Relaxed point defects in PdMo2O8 (Pnnm)

Each is one defect in a periodic cell, named by the atoms that it adds and removes. Nearby atoms may have rearranged, and its site needn't be the most stable one. Unless it was free, the lattice is the bulk crystal's, which may come from another functional.

N in place of one O atom (Mo16NO63Pd8, charge +1), loosely relaxed in r2SCAN:
88
Lattice="0 0 11.4105 -7.2521 -8.1211 5.7053 7.2521 -8.1211 5.7053" pbc="T T T"
O 0.164 -2.302 2.87
O 2.164 -4.441 4.252
O -2.138 -3.8 4.255
O 0.594 -6.486 5.588
Mo -2.031 -2.623 5.641
O 3.467 -6.531 5.685
Mo 2.125 -5.53 5.692
O -0.394 -1.825 5.701
O -3.962 -6.147 6.12
O -1.279 -7.964 6.997
O 1.389 -8.621 7.094
O -5.846 -8.311 7.133
O 5.935 -7.729 7.13
O 2.163 -4.456 7.146
O -2.295 -3.541 7.147
O 3.258 -10.345 8.543
O 0.368 -10.79 8.597
O -4.207 -10.303 8.6
Mo 1.581 -9.64 8.571
Mo -5.767 -9.394 8.58
Mo -1.353 -6.929 8.554
Mo 5.743 -6.695 8.586
O -2.882 -6.133 8.611
O 4.069 -5.999 8.564
O -0.112 -5.78 8.58
Pd 3.484 -4.113 8.563
O 0.124 -2.297 8.588
O 2.109 -4.424 9.937
O 2.374 -12.441 10.009
O -2.384 -11.937 9.985
O -5.851 -8.319 10.035
O -1.208 -8.026 9.999
O 5.927 -7.756 10.028
O -2.272 -3.567 9.987
O 1.491 -8.649 10.074
O -3.946 -6.271 11.126
O 3.983 -9.624 11.224
Pd 0.054 -16.128 11.439
Mo -2.181 -10.877 11.425
O -3.334 -9.666 11.429
O 3.532 -6.41 11.373
Mo 2.149 -5.467 11.411
O -0.415 -1.79 11.447
O 0.535 -14.166 11.46
O -0.454 -10.279 11.468
Pd 0.128 -8.38 11.476
O 0.667 -6.484 11.544
Mo -2.044 -2.616 11.478
Mo 2.036 -13.211 11.574
O -5.861 -8.327 12.832
O -1.284 -8.019 12.833
O 5.925 -7.771 12.836
O -2.411 -11.933 12.865
N 1.455 -8.95 12.902
O 2.201 -4.375 12.851
O -2.166 -3.801 12.862
O 2.058 -11.85 12.964
O 2.47 -8.344 12.999
O -0.262 -13.682 14.312
Pd 3.628 -11.889 14.273
O -0.328 -10.951 14.335
O -4.248 -10.322 14.276
Mo -5.802 -9.401 14.29
Mo -1.434 -6.937 14.27
Mo 5.743 -6.694 14.277
O -3.019 -6.047 14.277
O 4.064 -5.995 14.262
O -0.13 -5.889 14.28
Pd -3.489 -4.116 14.281
Pd 3.523 -4.097 14.284
Mo 1.26 -10.56 14.506
O 2.081 -11.985 15.628
O 1.317 -9.179 15.581
O -2.468 -11.931 15.726
O -5.849 -8.319 15.744
O -1.313 -8.053 15.687
O 5.942 -7.727 15.742
Pd 0.041 -16.161 17.136
O 0.523 -14.215 17.147
Mo 2.057 -13.326 17.053
Pd 0.047 -8.377 17.079
Mo -2.244 -10.864 17.161
O -0.525 -10.258 17.156
O -3.413 -9.667 17.18
O 3.946 -9.639 17.259
O 2.358 -12.499 18.589
O -2.366 -11.907 18.616
O -0.3 -13.658 19.963

N in place of one O atom (Mo16NO63Pd8, charge +3), loosely relaxed in r2SCAN:
88
Lattice="0 0 11.4105 -7.2521 -8.1211 5.7053 7.2521 -8.1211 5.7053" pbc="T T T"
O 0.332 -2.533 2.837
O 2.306 -4.454 4.219
O -2.489 -3.041 4.367
O 3.331 -6.623 5.713
Mo 2.151 -5.437 5.723
Pd 0.146 -0.215 5.721
Pd -0.143 -7.991 5.767
O -3.853 -6.412 5.79
O 0.464 -6.122 5.842
O -0.249 -2.237 5.753
O 1.37 -8.505 6.858
O -5.829 -8.471 7.1
O 5.947 -7.918 7.141
O 2.419 -4.335 7.123
O -1.277 -7.759 7.341
Mo 1.329 -9.497 8.347
O 0.09 -10.618 8.369
O -3.036 -5.633 8.369
Pd 3.638 -12.083 8.525
O 2.97 -10.247 8.491
Mo -5.65 -9.569 8.525
O -4.029 -10.382 8.559
O 4.209 -6.077 8.554
O 0.373 -2.523 8.578
Mo 5.674 -7.08 8.684
Mo -1.481 -6.547 8.681
O -0.186 -5.492 8.691
O 1.098 -8.245 9.636
O 2.266 -12.497 9.884
O 2.348 -4.411 9.906
O -2.399 -3.545 9.904
O -2.229 -12.02 9.989
O -5.773 -8.515 10.009
O 5.74 -8.386 10.149
O -1.496 -7.455 10.231
O -0.424 -10.061 11.276
Pd 0.121 -8.136 11.313
O 0.529 -14.343 11.413
Mo 2.113 -13.471 11.401
Mo -2.047 -10.903 11.389
Mo 5.261 -10.141 11.392
O -3.294 -9.79 11.407
O -3.838 -6.632 11.357
O 3.479 -6.597 11.366
Mo 2.247 -5.438 11.373
Mo -2.139 -2.552 11.389
O -0.436 -1.917 11.371
O 0.627 -6.237 11.484
O 2.698 -9.108 11.651
N 1.668 -8.916 12.212
O 5.8 -8.328 12.719
O 2.161 -12.303 12.797
O 4.647 -11.011 12.776
O -5.744 -8.493 12.813
O 2.379 -4.402 12.827
O -2.114 -11.898 12.894
O -2.256 -3.58 12.87
O -0.515 -8.086 13.266
O -2.894 -5.841 14.113
Pd 3.483 -11.95 14.223
Mo 5.706 -7.036 14.151
O 4.177 -6.115 14.214
Pd -3.502 -12.234 14.259
O -3.984 -10.332 14.308
Mo -5.623 -9.547 14.302
Mo 1.013 -9.435 14.28
Pd 3.702 -4.163 14.266
O 2.644 -10.134 14.41
Mo -1.335 -6.692 14.361
O -0.046 -10.693 14.473
O -0.284 -14.18 14.583
O -0.159 -5.535 14.564
O 2.256 -12.617 15.591
O 1.006 -8.243 15.597
O -2.217 -11.977 15.722
O -5.825 -8.44 15.717
O 5.947 -7.884 15.698
O -1.581 -7.519 15.911
O 0.549 -14.529 17.111
Mo 2.165 -13.659 17.076
Mo -2.18 -10.866 17.149
O -0.657 -9.893 17.09
O 3.925 -9.5 17.144
Pd -7.178 -8.148 17.115
O -3.529 -9.877 17.151
O 2.372 -12.596 18.54
O -2.186 -11.953 18.594
O -0.276 -14.099 19.687

N in place of one O atom (Mo16NO63Pd8, atomic moments summing to 0.8 μB), loosely relaxed in r2SCAN:
88
Lattice="0 0 11.4105 -7.2521 -8.1211 5.7053 7.2521 -8.1211 5.7053" pbc="T T T"
O 0.179 -2.317 2.873
O 2.18 -4.432 4.268
O -2.132 -3.811 4.251
O 0.621 -6.502 5.599
Mo -2.041 -2.627 5.634
O 3.49 -6.521 5.699
Mo 2.137 -5.534 5.699
O -0.402 -1.818 5.705
O -3.938 -6.208 6.092
O -1.294 -7.956 6.999
O 1.386 -8.626 7.135
O -5.85 -8.322 7.128
O 5.938 -7.724 7.125
O -2.335 -3.533 7.137
O 2.154 -4.466 7.16
Mo -1.377 -6.926 8.55
O 0.356 -10.813 8.609
O 3.258 -10.364 8.552
O -4.197 -10.299 8.594
Mo 1.574 -9.666 8.596
Mo -5.761 -9.398 8.578
Mo 5.739 -6.684 8.578
O -2.91 -6.129 8.598
O 4.056 -6.005 8.567
O -0.126 -5.781 8.583
Pd 3.486 -4.117 8.566
O 0.127 -2.301 8.572
O 2.383 -12.459 10.008
O -2.366 -11.935 9.972
O -5.849 -8.322 10.03
O -1.228 -8.023 9.978
O 5.936 -7.747 10.015
O 2.123 -4.424 9.956
O -2.315 -3.515 9.977
O 1.491 -8.683 10.095
O -3.953 -6.217 11.089
O 3.981 -9.626 11.188
Pd 0.051 -16.138 11.433
Mo -2.185 -10.881 11.422
O -3.353 -9.682 11.431
O 3.546 -6.417 11.38
Mo 2.157 -5.482 11.425
O -0.418 -1.804 11.447
O 0.525 -14.189 11.455
O -0.474 -10.281 11.453
Pd 0.129 -8.395 11.492
O 0.681 -6.496 11.544
Mo -2.059 -2.608 11.484
Mo 2.059 -13.263 11.57
O -5.863 -8.322 12.827
O -1.281 -8.015 12.842
O 5.923 -7.76 12.823
O -2.417 -11.953 12.855
O 2.197 -4.385 12.865
O -2.173 -3.812 12.851
O 2.055 -11.971 12.953
N 1.449 -8.953 12.979
O 2.486 -8.33 13.058
O -0.307 -10.814 14.24
O -0.289 -13.652 14.302
Pd 3.579 -11.889 14.272
O -4.246 -10.324 14.27
Mo -5.8 -9.403 14.279
Mo -1.418 -6.946 14.282
Mo 5.742 -6.698 14.274
O -3.011 -6.067 14.28
O 4.071 -5.989 14.271
O -0.126 -5.882 14.288
Pd -3.491 -4.133 14.279
Pd 3.529 -4.096 14.285
Mo 1.274 -10.399 14.447
O 2.064 -11.946 15.642
O -2.44 -11.932 15.706
O 1.363 -9.121 15.685
O -5.852 -8.331 15.737
O -1.287 -8.063 15.698
O 5.94 -7.741 15.733
Mo 2.043 -13.278 17.027
Pd 0.041 -16.15 17.128
O 0.512 -14.198 17.114
Mo -2.233 -10.871 17.149
Pd 0.065 -8.393 17.102
O -0.521 -10.267 17.175
O -3.412 -9.684 17.158
O 3.954 -9.61 17.31
O 2.347 -12.494 18.591
O -2.371 -11.92 18.601
O -0.292 -13.672 19.964

N in place of one O atom (Mo16NO63Pd8, charge +2, atomic moments summing to 0.9 μB), loosely relaxed in r2SCAN:
88
Lattice="0 0 11.4105 -7.2521 -8.1211 5.7053 7.2521 -8.1211 5.7053" pbc="T T T"
O 0.295 -2.389 2.733
O 2.267 -4.34 4.191
O -2.372 -3.773 4.303
O -4.052 -6.046 5.417
O 3.404 -6.502 5.647
Pd 0.002 -8.054 5.699
O 0.516 -6.155 5.724
Mo 2.155 -5.387 5.662
Mo -2.181 -2.688 5.708
O -0.522 -1.918 5.671
N -3.846 -6.842 6.297
O 1.408 -8.42 7.029
O 5.753 -7.784 7.008
O 2.33 -4.317 7.109
O -5.95 -8.079 7.175
O -1.283 -7.78 7.184
O -2.335 -3.745 7.168
Mo 5.818 -6.759 8.445
O -3.317 -5.985 8.41
O 0.187 -10.526 8.535
O -4.116 -10.231 8.537
Mo -5.704 -9.424 8.541
Mo 1.457 -9.432 8.53
O 4.279 -5.901 8.532
O 0.219 -2.507 8.549
O 3.037 -10.284 8.643
Mo -1.561 -6.694 8.576
O -0.37 -5.532 8.577
O 1.304 -8.311 9.943
O 5.958 -7.804 9.859
O 2.272 -4.353 9.89
O -2.293 -3.805 9.897
O -2.271 -11.862 9.955
O -5.851 -8.486 10.039
O -1.403 -7.685 10.049
O 0.425 -14.256 11.245
Mo -2.112 -2.695 11.337
Mo -2.121 -10.767 11.386
O -0.504 -9.963 11.352
O -3.388 -9.673 11.388
O 3.846 -9.67 11.409
Pd 0.001 -8.058 11.4
Pd 7.23 -8.136 11.376
O -3.895 -6.493 11.379
O 3.397 -6.508 11.362
O 0.511 -6.155 11.424
Mo 2.151 -5.39 11.37
O -0.439 -1.896 11.366
Mo 1.585 -14.124 12.571
O 1.39 -8.418 12.745
O 5.828 -7.781 12.69
O -5.986 -8.423 12.81
O 2.324 -4.298 12.801
O -2.19 -3.72 12.759
O 2.148 -12.507 12.922
O -2.204 -11.813 12.865
O -1.306 -7.821 12.858
O 0.102 -13.977 13.909
Pd -3.593 -12.13 14.233
O 0.255 -10.561 14.225
O -4.15 -10.259 14.236
Mo -5.797 -9.51 14.243
Mo 1.483 -9.426 14.236
Mo 5.739 -6.768 14.18
O -3.138 -5.958 14.2
O 4.144 -5.929 14.213
Pd 3.566 -12.133 14.278
O 3.128 -10.219 14.311
Mo -1.497 -6.703 14.266
O -0.269 -5.565 14.259
O 5.861 -7.948 15.587
O 2.201 -12.449 15.658
O -2.26 -11.827 15.653
O -5.909 -8.437 15.723
O 1.287 -8.323 15.651
O -1.421 -7.687 15.79
Pd 7.169 -8.126 17.005
O 0.461 -14.343 17.059
Mo 2.088 -13.523 17.118
Mo -2.134 -10.758 17.105
O -0.518 -9.957 17.078
O -3.409 -9.66 17.134
O 3.873 -9.724 17.104
O 2.213 -12.49 18.568
O -2.221 -11.821 18.561
O -0.232 -13.823 19.928
Pd 3.594 -12.175 19.946
Pd -3.599 -12.149 19.936

N in place of one O atom (Mo32NO127Pd16, charge -1), relaxed in r2SCAN:
176
Lattice="-14.5042 0 0 -7.2521 -8.1211 11.4105 -7.2521 8.1211 11.4105" pbc="T T T"
Pd -7.251 0.001 0.003
O -13.15 -0.302 1.399
O -5.895 -0.302 1.405
O -8.611 0.303 1.394
O -1.355 0.309 1.395
Mo -15.992 1.373 2.848
Mo -8.744 1.369 2.849
Mo -13.011 -1.367 2.85
Mo -5.754 -1.369 2.853
O -13.144 -0.303 4.302
O -5.883 -0.313 4.306
O -15.852 0.306 4.298
O -8.601 0.295 4.295
Mo -16.633 -2.687 5.702
Mo -9.386 -2.687 5.709
O -14.998 -1.901 5.705
O -7.75 -1.91 5.705
O -17.885 -1.577 5.702
O -10.641 -1.581 5.705
Pd -14.498 0.008 5.7
Pd -7.251 -0.001 5.703
O -11.121 1.605 5.682
O -3.863 1.582 5.707
O -14.004 1.918 5.689
O -6.749 1.906 5.699
Mo -12.372 2.715 5.687
Mo -5.117 2.691 5.709
O -4.976 -4.365 7.147
O -13.146 -0.296 7.104
O -5.908 -0.293 7.12
O -15.853 0.315 7.097
O -8.628 0.301 7.061
O -12.235 3.773 7.144
O -9.531 4.373 7.144
O -12.229 -4.364 7.151
O -16.771 -3.753 7.151
O -9.519 -3.754 7.161
O -4.98 3.756 7.161
O -16.771 4.373 7.159
O -18.622 -2.152 8.548
Mo -8.764 1.366 8.526
O -10.411 2.16 8.536
Pd -10.881 4.067 8.546
O -17.639 -5.969 8.555
O -10.374 -5.966 8.557
O -14.744 -5.645 8.56
O -7.486 -5.639 8.555
Pd -18.127 -4.059 8.553
Pd -10.876 -4.059 8.557
O -14.261 -2.473 8.551
O -7.01 -2.484 8.567
O -11.377 -2.152 8.557
Mo -13.009 -1.364 8.553
Mo -5.759 -1.37 8.568
Mo -15.987 1.375 8.552
O -17.622 2.156 8.554
O -14.736 2.486 8.554
O -7.497 2.468 8.56
Pd -18.128 4.061 8.56
O -14.263 5.646 8.557
O -7.016 5.643 8.555
O -18.633 5.967 8.563
O -11.375 5.982 8.558
O -19.483 -4.363 9.949
O -16.769 -3.758 9.948
O -8.62 0.309 9.933
O -12.234 -4.364 9.957
O -9.523 -3.757 9.959
O -20.374 -0.339 10.03
O -13.141 -0.303 10.007
O -15.844 0.307 9.999
O -19.482 3.751 9.962
O -12.233 3.762 9.953
O -16.774 4.367 9.962
O -9.528 4.369 9.951
Pd -7.251 -8.118 11.408
O -18.37 -6.534 11.41
O -11.115 -6.538 11.41
O -21.259 -6.211 11.406
O -14.002 -6.212 11.41
Mo -19.621 -5.423 11.406
Mo -12.368 -5.429 11.409
Mo -16.632 -2.687 11.398
Mo -9.389 -2.69 11.417
O -14.989 -1.906 11.404
O -7.764 -1.915 11.419
O -17.874 -1.572 11.38
O -10.64 -1.576 11.422
Pd -21.726 -0.014 11.448
Pd -14.497 0.002 11.406
O -18.332 1.585 11.401
O -11.112 1.583 11.4
O -21.226 1.899 11.412
O -13.997 1.911 11.405
Mo -19.599 2.678 11.416
Mo -12.361 2.694 11.402
Mo -16.638 5.433 11.413
Mo -9.385 5.428 11.403
O -15.003 6.214 11.415
O -7.751 6.215 11.406
O -17.893 6.54 11.413
O -10.636 6.54 11.408
O -16.777 -3.754 12.844
O -13.147 -0.301 12.812
O -15.852 0.307 12.803
O -8.611 0.33 12.8
O -19.486 -4.367 12.852
O -12.234 -4.367 12.863
O -9.53 -3.77 12.863
N -20.407 -0.293 12.861
O -19.47 3.76 12.862
O -12.22 3.755 12.856
O -16.767 4.371 12.866
O -9.515 4.366 12.856
Pd -18.135 -4.032 14.249
O -21.601 -2.46 14.224
O -18.582 -2.135 14.174
O -17.618 -5.974 14.264
O -10.378 -5.969 14.263
O -21.993 -5.64 14.26
O -14.746 -5.636 14.263
Pd -10.879 -4.062 14.265
O -14.264 -2.476 14.26
O -11.38 -2.155 14.267
Mo -20.303 -1.379 14.264
Mo -13.011 -1.368 14.263
Mo -23.222 1.373 14.262
Mo -15.995 1.365 14.258
O -17.622 2.159 14.262
O -10.363 2.154 14.261
O -21.978 2.492 14.266
O -14.744 2.476 14.261
Pd -18.124 4.063 14.265
Pd -10.866 4.058 14.258
O -21.516 5.645 14.261
O -14.258 5.64 14.263
O -18.629 5.971 14.264
O -11.371 5.969 14.26
O -12.236 -4.365 15.669
O -19.488 -4.332 15.658
O -24.032 -3.761 15.669
O -16.781 -3.73 15.652
O -13.146 -0.304 15.716
O -20.385 -0.245 15.75
O -23.1 0.315 15.721
O -15.853 0.304 15.712
O -19.481 3.759 15.662
O -12.223 3.754 15.656
O -24.02 4.371 15.661
O -16.771 4.369 15.67
Mo -23.885 -2.685 17.114
Mo -16.645 -2.676 17.107
O -22.254 -1.905 17.119
O -15.001 -1.901 17.115
O -25.138 -1.576 17.114
O -17.894 -1.565 17.112
Pd -21.745 0.005 17.114
Pd -14.501 0.003 17.114
O -18.355 1.584 17.123
O -11.113 1.579 17.112
O -21.252 1.916 17.133
O -14 1.911 17.11
Mo -19.614 2.686 17.111
Mo -12.362 2.691 17.109
O -20.399 -0.297 18.53
O -13.15 -0.303 18.518
O -23.122 0.309 18.54
O -15.856 0.312 18.513
Mo -20.264 -1.362 19.972
Mo -13.015 -1.37 19.968
Mo -23.253 1.367 19.977
Mo -15.991 1.374 19.965
O -27.653 -0.306 21.42
O -20.395 -0.302 21.429
O -23.112 0.297 21.429
O -15.855 0.306 21.415
